Relaxed crystal structures

Sr3Ta2O8 (R-3m), relaxed in HSE06:
{"group": "R-3m", "cell": {"a": 5.989, "c": 19.941}, "sites": [["Sr", "3a", 0, 0, 0], ["Sr", "6c", 0, 0, 0.1928], ["Ta", "6c", 0, 0, 0.4034], ["O", "6c", 0, 0, 0.312], ["O", "18h", 0.169, 0.831, 0.5667]]}

Sr3Ta2O8 (C2/m), no spin, relaxed in HSE06:
{"group": "C2/m", "cell": {"a": 10.555, "b": 6.025, "c": 7.77, "beta": 122.47}, "sites": [["Sr", "2a", 0, 0, 0], ["Sr", "4i", 0.2117, 0, 0.5768], ["Ta", "4i", 0.4065, 0, 0.2048], ["O", "4i", 0.2871, 0, 0.9274], ["O", "4i", 0.2829, 0, 0.3066], ["O", "8j", 0.5358, 0.242, 0.2886]]}
